Relaxed surfaces of WN2Zr2 (P4/nmm)

Miller indices refer to the conventional cell with roughly a = 3.2 Å, c = 12.3 Å. A slab's termination, or an adsorbate's site, needn't be the most stable one. Unless it was free, the lattice is the bulk crystal's, which may come from another functional.

A (001) slab (4 N, 2 W and 4 Zr atoms), relaxed in r2SCAN:
10
Lattice="3.2429 0 0 0 3.2429 0 0 0 25.081" pbc="T T F"
N 0 1.621 7.5
Zr 1.621 0 7.647
N 1.621 0 9.708
Zr 0 1.621 9.903
W 1.621 0 11.839
W 0 1.621 13.242
Zr 1.621 0 15.178
N 0 1.621 15.373
Zr 0 1.621 17.434
N 1.621 0 17.581
